Relaxed point defects in CaYBiSe4 (P2/m)

Each is one defect in a periodic cell, named by the atoms that it adds and removes. Nearby atoms may have rearranged, and its site needn't be the most stable one. Unless it was free, the lattice is the bulk crystal's, which may come from another functional.

Y in place of one Se atom (Bi8Ca8Se31Y9, charge -1), loosely relaxed in r2SCAN+rVV10:
56
Lattice="-4.8446 8.29 -6.7473 -4.8446 -8.29 -6.7473 -14.1749 0 0.0215" pbc="T T T"
Se -12.164 -0.02 -11.941
Se -19.087 0.052 -11.852
Y -21.468 0.111 -10.315
Bi -17.796 -2.008 -10.225
Y -14.271 0.125 -10.222
Bi -17.893 2.152 -10.169
Bi -10.813 -1.651 -10.123
Y -14.337 4.125 -10.125
Se -6.216 -6.13 -8.498
Se -16.645 -4.069 -8.501
Se -9.578 -4.056 -8.483
Se -13.298 -2.016 -8.53
Se -6.13 -2.036 -8.526
Se -16.657 0.053 -8.539
Se -20.278 2.117 -8.525
Se -13.34 2.136 -8.518
Se -16.708 4.233 -8.495
Se -9.565 4.304 -8.482
Bi -9.591 0.457 -8.384
Ca -11.943 4.098 -6.904
Ca -12.058 -4.091 -6.804
Y -8.444 -2.013 -6.831
Ca -18.986 0.073 -6.813
Ca -12.206 0.096 -6.792
Ca -4.922 4.214 -6.79
Ca -4.929 -8.165 -6.714
Ca -19.012 -4.157 -6.72
Se -17.677 -6.151 -5.164
Se -10.66 -6.132 -5.14
Se -14.359 -4.07 -5.061
Se -7.269 -3.975 -5.128
Se -17.758 -2.009 -5.064
Se -10.721 -2.032 -5.081
Se -7.289 0.056 -5.125
Se -17.789 2.138 -5.065
Se -7.292 4.086 -5.126
Se -14.315 4.194 -5.079
Se -17.743 6.276 -5.103
Se -10.691 6.25 -5.119
Se -14.426 0.082 -5
Se -10.741 2.099 -5.036
Bi -6.066 2.199 -3.485
Y -16.597 4.203 -3.481
Y -9.526 4.198 -3.471
Y -2.566 -4.181 -3.444
Y -9.6 0.056 -3.367
Y -2.499 0.059 -3.375
Bi -13.099 2.152 -3.357
Bi -5.904 -2.09 -3.306
Bi -13.221 -2.042 -3.338
Se -8.415 -2.023 -1.756
Se -1.332 -2.024 -1.755
Se -4.768 0.096 -1.759
Se -8.431 2.12 -1.768
Se -11.863 0.038 -1.735
Ca -7.093 0.045 -0.063

Y in place of one Se atom (Bi8Ca8Se31Y9, charge +4, atomic moments summing to 0.6 μB), loosely relaxed in r2SCAN+rVV10:
56
Lattice="-4.8446 8.29 -6.7473 -4.8446 -8.29 -6.7473 -14.1749 0 0.0215" pbc="T T T"
Se -19.082 0.028 -11.873
Se -22.614 -2.007 -11.786
Se -15.5 -2.039 -11.82
Se -12.085 0.091 -11.836
Y -21.262 0.078 -10.374
Bi -10.954 -1.959 -10.288
Bi -17.765 -2.054 -10.174
Y -14.403 0.067 -10.148
Bi -17.9 2.137 -10.135
Y -14.42 4.151 -10.043
Bi -10.671 1.819 -9.934
Se -6.16 -6.138 -8.482
Se -16.63 -4.113 -8.479
Se -9.58 -4.06 -8.456
Se -13.26 -2.014 -8.501
Se -6.219 -1.976 -8.496
Se -16.637 0.052 -8.482
Se -13.213 2.103 -8.497
Se -6.206 2.053 -8.502
Se -9.588 4.134 -8.469
Se -16.685 4.209 -8.474
Ca -18.925 -4.137 -6.765
Ca -12.066 -4.131 -6.767
Ca -18.95 0.065 -6.775
Ca -19.014 4.171 -6.775
Ca -11.981 4.18 -6.771
Ca -12.199 0.078 -6.699
Y -8.312 -2.258 -6.638
Se -10.658 -6.139 -5.063
Se -10.669 -2.01 -5.134
Se -7.267 -0.003 -5.132
Se -10.652 2.082 -5.101
Se -14.314 4.213 -5.052
Se -17.772 -6.197 -5.027
Se -14.368 -4.111 -5.049
Se -7.205 -4.142 -5.043
Se -17.751 -2.035 -5.024
Se -14.41 0.049 -5.025
Se -17.765 2.118 -5.036
Se -7.185 4.285 -5.027
Y -16.577 4.168 -3.463
Y -16.617 -4.122 -3.383
Y -2.454 0.058 -3.384
Bi -13.09 2.119 -3.388
Bi -5.963 2.075 -3.375
Y -9.552 4.168 -3.395
Bi -5.906 -2.088 -3.293
Bi -13.223 -2.036 -3.34
Y -9.586 0.062 -3.333
Se -8.393 2.106 -1.758
Se -8.402 -2.031 -1.745
Se -1.32 -2.038 -1.719
Se -11.85 0.023 -1.741
Se -4.74 0.052 -1.723
Ca -14.18 0.058 -0.033
Ca -7.083 0.05 -0.049

Bi in place of one Se atom (Bi9Ca8Se31Y8, charge -1), loosely relaxed in r2SCAN+rVV10:
56
Lattice="-4.8446 8.29 -6.7473 -4.8446 -8.29 -6.7473 -14.1749 0 0.0215" pbc="T T T"
Ca -9.722 -0.003 -13.486
Se -19.052 -0.002 -11.826
Se -12.025 -0.002 -11.738
Y -21.358 -0.002 -10.25
Bi -17.856 -2.093 -10.118
Y -14.322 -0.003 -10.148
Bi -17.856 2.09 -10.118
Bi -10.692 -1.956 -9.959
Bi -10.694 1.958 -9.965
Se -9.543 -4.18 -8.45
Se -20.263 -2.077 -8.5
Se -13.249 -2.086 -8.462
Se -16.633 -0.002 -8.464
Se -20.262 2.073 -8.5
Se -13.249 2.082 -8.463
Se -6.173 -6.213 -8.436
Se -16.638 -4.138 -8.431
Se -16.638 4.134 -8.432
Se -9.543 4.177 -8.45
Se -6.173 6.208 -8.438
Bi -9.329 0.002 -8.061
Ca -11.938 -4.141 -6.762
Ca -19.032 -0.003 -6.754
Ca -11.937 4.136 -6.762
Ca -4.888 -4.14 -6.738
Ca -12.155 -0.002 -6.685
Ca -4.888 4.136 -6.738
Se -17.713 -6.211 -5.052
Se -10.612 -6.215 -5.065
Se -7.266 -4.046 -5.085
Se -7.25 -0.004 -5.063
Se -7.265 4.044 -5.083
Se -17.713 6.206 -5.051
Se -10.612 6.211 -5.067
Se -14.298 -4.13 -5.024
Se -17.742 -2.071 -5.03
Se -10.716 -2.069 -5.008
Se -17.742 2.066 -5.031
Se -10.717 2.065 -5.005
Se -14.298 4.125 -5.024
Se -14.383 -0.002 -4.933
Y -16.6 -4.146 -3.371
Y -9.486 -4.138 -3.412
Bi -6.004 -2.114 -3.411
Y -9.528 -0.002 -3.381
Bi -6.004 2.113 -3.413
Y -16.601 4.14 -3.372
Y -9.486 4.135 -3.414
Bi -13.066 -2.091 -3.311
Y -2.491 -0.002 -3.329
Bi -13.068 2.088 -3.309
Se -8.396 -2.073 -1.713
Se -11.806 -0.002 -1.674
Se -4.733 -0.002 -1.713
Se -8.396 2.07 -1.715
Ca -7.043 -0.002 -0.033

One interstitial Ca atom (Bi16Ca17Se64Y16, charge +2), relaxed in r2SCAN+rVV10:
113
Lattice="14.1749 -8.29 -0.0215 -14.1749 -8.29 0.0215 4.4857 -8.29 -13.5162" pbc="T T T"
Ca 4.485 -12.435 -13.505
Ca 4.485 -8.291 -13.506
Se 2.124 -20.716 -11.807
Se -1.317 -18.653 -11.802
Se 5.798 -18.653 -11.827
Se -4.981 -16.575 -11.799
Se 2.124 -16.589 -11.806
Se 9.207 -16.566 -11.814
Se 16.288 -16.576 -11.82
Se -8.392 -14.503 -11.791
Se -1.318 -14.501 -11.801
Se 5.783 -14.514 -11.813
Se 12.857 -14.514 -11.823
Se -4.967 -12.45 -11.792
Se 2.113 -12.44 -11.798
Se 9.194 -12.44 -11.82
Se -1.306 -10.363 -11.795
Se 5.776 -10.362 -11.81
Y -0.16 -20.749 -10.185
Bi 3.458 -18.653 -10.186
Y -0.16 -16.556 -10.185
Bi 10.411 -14.574 -10.193
Bi -3.764 -14.442 -10.171
Bi 10.401 -10.362 -10.213
Y 6.91 -16.571 -10.126
Bi 3.369 -14.496 -10.142
Y -7.265 -12.445 -10.105
Y -0.167 -12.431 -10.131
Y 6.893 -12.434 -10.147
Bi -3.689 -10.363 -10.09
Bi 3.364 -10.363 -10.136
Y -0.167 -8.295 -10.131
Y 6.894 -8.292 -10.146
Bi 3.369 -6.229 -10.143
Se 1.001 -18.653 -8.49
Se 8.048 -18.653 -8.477
Se -2.461 -16.599 -8.456
Se 4.636 -16.589 -8.481
Se -6.139 -14.502 -8.457
Se 0.954 -14.518 -8.469
Se 8.036 -14.513 -8.479
Se 15.129 -14.499 -8.491
Se -9.538 -12.427 -8.459
Se -2.473 -12.436 -8.464
Se 4.619 -12.441 -8.474
Se 11.714 -12.417 -8.478
Se 0.949 -10.362 -8.46
Se 8.037 -10.363 -8.483
Se -2.473 -8.29 -8.464
Se 4.619 -8.285 -8.474
Ca 2.298 -16.555 -6.757
Ca 9.277 -12.461 -6.771
Ca 2.246 -12.432 -6.768
Ca 12.875 -10.363 -6.775
Ca 2.247 -8.294 -6.768
Ca 9.276 -8.265 -6.771
Ca -11.877 -12.461 -6.736
Ca -4.847 -12.432 -6.738
Ca -4.847 -8.294 -6.738
Se -0.14 -16.599 -5.05
Se 6.955 -16.575 -5.054
Se 14.035 -12.417 -5.071
Se 3.526 -10.363 -5.051
Se -3.554 -14.518 -5.037
Se 3.538 -14.502 -5.049
Se -7.22 -12.441 -5.033
Se -0.127 -12.436 -5.042
Se 6.938 -12.427 -5.047
Se -10.637 -10.363 -5.023
Se -3.549 -10.363 -5.046
Se 10.574 -10.363 -5.038
Se -0.127 -8.29 -5.042
Se 6.938 -8.299 -5.047
Se -3.554 -6.209 -5.037
Se 3.539 -6.223 -5.049
Bi -5.969 -14.496 -3.364
Y -9.493 -12.434 -3.359
Y -2.434 -12.431 -3.376
Y 4.665 -12.445 -3.402
Bi -5.964 -10.363 -3.37
Bi 1.089 -10.363 -3.416
Y -9.494 -8.292 -3.36
Y -2.433 -8.295 -3.375
Y 4.664 -8.281 -3.402
Bi -5.969 -6.229 -3.364
Bi 1.163 -14.442 -3.335
Bi -13.001 -10.363 -3.293
Bi 8.116 -10.363 -3.342
Y 11.735 -8.267 -3.342
Bi 1.164 -6.283 -3.335
Y -2.441 -4.169 -3.321
Se -1.282 -14.501 -1.705
Se 5.792 -14.502 -1.715
Se -4.713 -12.44 -1.708
Se 2.367 -12.45 -1.714
Se 9.451 -12.426 -1.721
Se -8.376 -10.362 -1.696
Se -1.294 -10.363 -1.711
Se 5.777 -10.363 -1.701
Se 12.891 -10.363 -1.726
Se -11.795 -8.285 -1.685
Se -4.714 -8.286 -1.708
Se 2.367 -8.276 -1.713
Se 9.451 -8.299 -1.721
Se -1.282 -6.224 -1.705
Se 5.792 -6.224 -1.715
Se 2.38 -4.15 -1.707
Ca -7.085 -12.435 -0.001
Ca -0.015 -12.442 -0.001
Ca -7.085 -8.29 -0.001
Ca -0.015 -8.284 -0.002
Ca 7.104 -8.284 -0.01
Ca -7.071 -4.152 0.011

Y in place of one Ca atom (Bi16Ca15Se64Y17, charge +1), relaxed in r2SCAN+rVV10:
112
Lattice="14.1749 -8.29 -0.0215 -14.1749 -8.29 0.0215 4.4857 -8.29 -13.5162" pbc="T T T"
Ca -2.601 -16.58 -13.5
Se 16.338 -16.58 -11.887
Se 5.757 -10.319 -11.864
Se 2.115 -20.723 -11.799
Se 9.194 -20.729 -11.814
Se -1.31 -18.652 -11.799
Se 5.779 -18.655 -11.811
Se -4.982 -16.58 -11.785
Se 2.112 -16.58 -11.797
Se 9.199 -16.58 -11.809
Se -8.418 -14.552 -11.843
Se -1.31 -14.508 -11.799
Se 5.779 -14.505 -11.811
Se 12.874 -14.512 -11.826
Se 2.115 -12.437 -11.799
Se 9.194 -12.431 -11.814
Se -1.301 -10.358 -11.805
Y 6.919 -20.72 -10.155
Y 13.998 -16.58 -10.174
Bi 10.456 -14.507 -10.152
Y 6.919 -12.44 -10.155
Bi 3.367 -22.778 -10.122
Y -0.181 -20.72 -10.136
Bi -3.716 -18.652 -10.127
Bi 3.361 -18.645 -10.138
Y -0.183 -16.58 -10.127
Y 6.909 -16.58 -10.145
Bi -3.716 -14.509 -10.127
Bi 3.361 -14.515 -10.138
Y -0.181 -12.44 -10.135
Bi -3.719 -10.363 -10.131
Bi 3.367 -10.382 -10.121
Y 6.921 -8.29 -10.125
Se 0.955 -18.654 -8.462
Se 8.039 -18.657 -8.482
Se -2.471 -16.58 -8.461
Se 4.619 -16.58 -8.471
Se -6.144 -14.504 -8.462
Se 0.955 -14.506 -8.462
Se 8.04 -14.503 -8.482
Se 15.139 -14.513 -8.5
Se -9.554 -12.45 -8.462
Se -2.466 -12.434 -8.464
Se 4.621 -12.42 -8.484
Se 11.709 -12.436 -8.486
Se 0.964 -10.358 -8.478
Se 8.031 -10.366 -8.483
Se -2.451 -8.29 -8.477
Se 4.618 -8.29 -8.478
Ca 2.239 -16.58 -6.76
Ca 2.243 -12.435 -6.758
Ca 9.331 -12.436 -6.769
Ca 2.247 -8.29 -6.757
Ca 9.331 -8.29 -6.768
Ca 2.243 -4.145 -6.758
Ca -4.844 -12.435 -6.747
Ca -4.845 -8.29 -6.747
Se 6.952 -12.436 -5.052
Se 14.039 -12.42 -5.055
Se 3.531 -10.364 -5.055
Se 10.63 -10.366 -5.054
Se 6.957 -8.29 -5.055
Se 3.531 -6.216 -5.055
Se -0.133 -16.58 -5.038
Se 6.937 -16.58 -5.039
Se -3.545 -14.504 -5.032
Se 3.522 -14.513 -5.039
Se -0.136 -12.45 -5.033
Se -7.223 -12.434 -5.03
Se -10.653 -10.358 -5.017
Se -3.553 -10.367 -5.034
Se -0.133 -8.29 -5.045
Se -3.553 -6.214 -5.034
Bi 1.118 -14.488 -3.396
Y -2.434 -12.43 -3.361
Y 4.667 -12.43 -3.382
Bi -5.97 -10.363 -3.364
Bi 1.125 -10.355 -3.379
Bi 8.202 -10.362 -3.389
Y -2.423 -8.29 -3.37
Y 4.668 -8.29 -3.389
Y 11.739 -8.29 -3.411
Bi -5.97 -6.217 -3.364
Bi 1.125 -6.225 -3.379
Bi 8.202 -6.219 -3.389
Y -2.433 -4.15 -3.361
Y 4.666 -4.15 -3.381
Bi 1.118 -2.092 -3.395
Y -9.513 -8.29 -3.342
Se -1.27 -14.552 -1.652
Se 5.787 -14.512 -1.712
Se -4.708 -12.439 -1.702
Se 2.371 -12.433 -1.717
Se -8.388 -10.358 -1.69
Se -1.293 -10.366 -1.705
Se 5.795 -10.362 -1.718
Se 12.905 -10.318 -1.673
Se -4.714 -8.29 -1.707
Se 2.374 -8.29 -1.719
Se 9.467 -8.29 -1.731
Se -1.293 -6.215 -1.705
Se 5.795 -6.218 -1.717
Se -4.708 -4.142 -1.702
Se 2.37 -4.147 -1.717
Se -11.853 -8.29 -1.63
Ca 0.001 -12.406 0
Ca 0 -8.29 0
Ca 7.086 -8.29 -0.016
Ca 0 -4.174 0
Ca -7.088 -4.145 0.01
Ca 7.087 -4.145 -0.011
Y 0.001 0 0

One interstitial Bi atom (Bi17Ca16Se64Y16, charge +3), relaxed in r2SCAN+rVV10:
113
Lattice="14.1749 -8.29 -0.0215 -14.1749 -8.29 0.0215 4.4857 -8.29 -13.5162" pbc="T T T"
Ca 11.596 -16.57 -13.523
Ca -2.579 -12.444 -13.5
Ca 4.48 -12.433 -13.501
Ca 4.48 -8.291 -13.5
Se 2.128 -20.714 -11.811
Se -1.32 -18.651 -11.793
Se 5.8 -18.652 -11.831
Se -4.977 -16.58 -11.794
Se 2.128 -16.59 -11.811
Se 9.215 -16.565 -11.806
Se 16.287 -16.576 -11.82
Se -8.386 -14.499 -11.795
Se -1.32 -14.498 -11.803
Se 5.788 -14.513 -11.816
Se 12.855 -14.516 -11.824
Se -4.961 -12.448 -11.785
Se 2.113 -12.438 -11.798
Se 9.198 -12.434 -11.816
Se -1.305 -10.361 -11.79
Se 5.774 -10.362 -11.809
Y -0.149 -20.761 -10.208
Bi 3.485 -18.652 -10.202
Y -0.149 -16.542 -10.207
Bi 10.401 -14.595 -10.204
Bi -3.773 -14.418 -10.182
Bi 10.377 -10.362 -10.234
Y 6.909 -16.566 -10.116
Bi 3.372 -14.488 -10.146
Y -7.265 -12.448 -10.094
Y -0.162 -12.427 -10.13
Y 6.885 -12.432 -10.144
Bi -3.672 -10.362 -10.066
Bi 3.362 -10.361 -10.134
Y -0.162 -8.296 -10.129
Y 6.884 -8.292 -10.144
Bi 3.372 -6.237 -10.147
Se 4.641 -20.713 -8.484
Se 1.006 -18.652 -8.489
Se 8.05 -18.651 -8.474
Se 4.64 -16.591 -8.484
Se -6.14 -14.5 -8.458
Se 0.957 -14.52 -8.473
Se 8.035 -14.514 -8.479
Se 15.132 -14.492 -8.495
Se -2.472 -12.439 -8.459
Se 4.618 -12.442 -8.472
Se 11.722 -12.429 -8.457
Se 0.947 -10.362 -8.458
Se 8.034 -10.361 -8.48
Se -2.471 -8.285 -8.459
Se 4.618 -8.282 -8.472
Se -2.454 -16.583 -8.437
Ca 2.319 -16.543 -6.76
Ca 9.251 -12.47 -6.766
Ca 2.246 -12.43 -6.772
Bi 12.873 -10.363 -6.774
Ca 2.245 -8.294 -6.773
Ca 9.252 -8.253 -6.766
Ca -11.854 -12.47 -6.739
Ca -4.85 -12.43 -6.733
Ca -4.849 -8.294 -6.733
Se -0.149 -16.583 -5.068
Se 6.953 -16.572 -5.055
Se 14.025 -12.429 -5.091
Se 3.522 -10.362 -5.053
Se -3.56 -14.521 -5.032
Se 3.537 -14.5 -5.047
Se -7.221 -12.442 -5.033
Se -0.132 -12.439 -5.046
Se 6.931 -12.423 -5.042
Se -10.637 -10.361 -5.025
Se -3.55 -10.363 -5.047
Se 10.566 -10.362 -5.038
Se -0.132 -8.285 -5.046
Se 6.931 -8.302 -5.043
Se -3.56 -6.202 -5.032
Se 3.537 -6.224 -5.047
Bi -5.976 -14.488 -3.359
Y -9.489 -12.432 -3.361
Y -2.441 -12.428 -3.375
Y 4.662 -12.448 -3.411
Bi -5.965 -10.361 -3.371
Bi 1.069 -10.363 -3.44
Y -9.488 -8.292 -3.361
Y -2.441 -8.296 -3.376
Y 4.663 -8.276 -3.411
Bi -5.975 -6.237 -3.359
Bi 1.17 -14.419 -3.323
Bi -12.98 -10.362 -3.272
Bi 8.087 -10.362 -3.325
Y 11.72 -8.252 -3.319
Bi 1.171 -6.305 -3.323
Y -2.454 -4.181 -3.297
Se -1.283 -14.498 -1.703
Se 5.783 -14.499 -1.711
Se -4.717 -12.438 -1.707
Se 2.357 -12.448 -1.721
Se 9.444 -12.424 -1.716
Se -8.378 -10.362 -1.696
Se -1.298 -10.361 -1.715
Se 5.771 -10.362 -1.696
Se 12.892 -10.361 -1.734
Se -11.802 -8.29 -1.69
Se -4.716 -8.286 -1.707
Se 2.357 -8.275 -1.721
Se 9.444 -8.3 -1.715
Se -1.283 -6.226 -1.703
Se 5.783 -6.224 -1.711
Se 2.374 -4.144 -1.711
Ca -7.083 -12.433 -0.004
Ca -0.024 -12.444 -0.005
Ca -7.083 -8.291 -0.005
Ca -0.024 -8.28 -0.004

Ca in place of one Y atom (Bi16Ca17Se64Y15, charge -1), relaxed in r2SCAN+rVV10:
112
Lattice="14.1749 -8.29 -0.0215 -14.1749 -8.29 0.0215 4.4857 -8.29 -13.5162" pbc="T T T"
Ca 4.472 -20.72 -13.502
Ca -2.58 -16.58 -13.498
Ca 4.483 -16.58 -13.504
Ca 11.57 -16.579 -13.517
Ca -2.6 -12.44 -13.492
Ca 4.472 -12.439 -13.502
Ca 11.575 -12.429 -13.514
Ca 4.506 -8.289 -13.481
Se 5.742 -22.749 -11.833
Se 2.104 -20.71 -11.796
Se 9.196 -20.721 -11.817
Se -1.296 -18.653 -11.803
Se 5.772 -18.647 -11.806
Se -4.917 -16.58 -11.822
Se 2.112 -16.58 -11.798
Se 9.194 -16.579 -11.814
Se -1.295 -14.506 -11.804
Se 5.772 -14.512 -11.806
Se 12.864 -14.508 -11.825
Se 2.104 -12.449 -11.796
Se 9.196 -12.437 -11.817
Se -1.31 -10.36 -11.804
Se 5.742 -10.41 -11.833
Se 2.114 -8.29 -11.793
Y 13.995 -12.435 -10.153
Bi 3.362 -18.659 -10.14
Bi -3.753 -18.629 -10.143
Y -0.183 -16.58 -10.137
Y 6.908 -16.58 -10.143
Bi -3.753 -14.529 -10.142
Bi 3.362 -14.501 -10.139
Bi 10.453 -14.5 -10.146
Y -7.268 -12.464 -10.121
Y -0.18 -12.434 -10.132
Y 6.907 -12.406 -10.143
Bi -3.722 -10.368 -10.124
Bi 3.392 -10.341 -10.121
Y -0.177 -8.29 -10.126
Ca 6.907 -8.29 -10.142
Bi 3.392 -6.239 -10.121
Se 0.95 -18.65 -8.46
Se 8.043 -18.647 -8.479
Se -2.473 -16.58 -8.471
Se 4.621 -16.58 -8.472
Se 0.951 -14.509 -8.46
Se 8.043 -14.512 -8.479
Se 15.11 -14.507 -8.482
Se -2.464 -12.42 -8.469
Se 4.619 -12.438 -8.468
Se 11.711 -12.449 -8.49
Se 0.935 -10.363 -8.46
Se 8.072 -10.411 -8.452
Se -2.473 -8.289 -8.465
Se -6.103 -14.458 -8.43
Se -9.556 -12.432 -8.447
Se 4.556 -8.29 -8.442
Ca -4.866 -16.58 -6.783
Ca 2.246 -16.58 -6.769
Ca 9.332 -16.58 -6.782
Ca -4.832 -12.43 -6.762
Ca 2.24 -12.429 -6.772
Ca 9.343 -12.439 -6.783
Ca 16.414 -12.44 -6.793
Ca 2.22 -8.29 -6.765
Se 6.955 -16.58 -5.056
Se 3.532 -14.506 -5.053
Se 6.956 -12.436 -5.052
Se 14.043 -12.433 -5.063
Se 10.621 -10.358 -5.061
Se 6.95 -8.29 -5.052
Se -0.131 -16.58 -5.043
Se -3.554 -14.511 -5.039
Se -7.219 -12.434 -5.03
Se -0.132 -12.437 -5.041
Se -10.643 -10.363 -5.031
Se -3.552 -10.361 -5.041
Se 3.53 -10.365 -5.049
Se -0.14 -8.29 -5.036
Se -3.551 -6.218 -5.041
Se 3.529 -6.214 -5.049
Bi -5.964 -14.508 -3.373
Bi 1.119 -14.508 -3.374
Bi 8.209 -14.506 -3.393
Y -2.423 -12.439 -3.374
Y 4.665 -12.435 -3.385
Y 11.752 -12.43 -3.395
Bi -5.966 -10.363 -3.372
Bi 1.12 -10.363 -3.375
Bi 8.21 -10.361 -3.395
Y -9.507 -8.29 -3.362
Y -2.423 -8.29 -3.374
Y 4.661 -8.29 -3.385
Y 11.752 -8.29 -3.395
Bi 1.12 -6.217 -3.375
Y 4.665 -4.145 -3.384
Bi 1.119 -2.071 -3.375
Se -1.292 -14.511 -1.708
Se 5.8 -14.504 -1.72
Se -4.714 -12.436 -1.706
Se 2.374 -12.434 -1.717
Se -8.375 -10.365 -1.699
Se -1.294 -10.361 -1.706
Se 5.798 -10.363 -1.716
Se 12.883 -10.358 -1.73
Se -11.795 -8.29 -1.695
Se -4.705 -8.29 -1.711
Se 2.374 -8.29 -1.712
Se 9.46 -8.29 -1.726
Se -1.294 -6.218 -1.706
Se 5.798 -6.216 -1.716
Se -4.714 -4.143 -1.706
Se 2.374 -4.146 -1.717
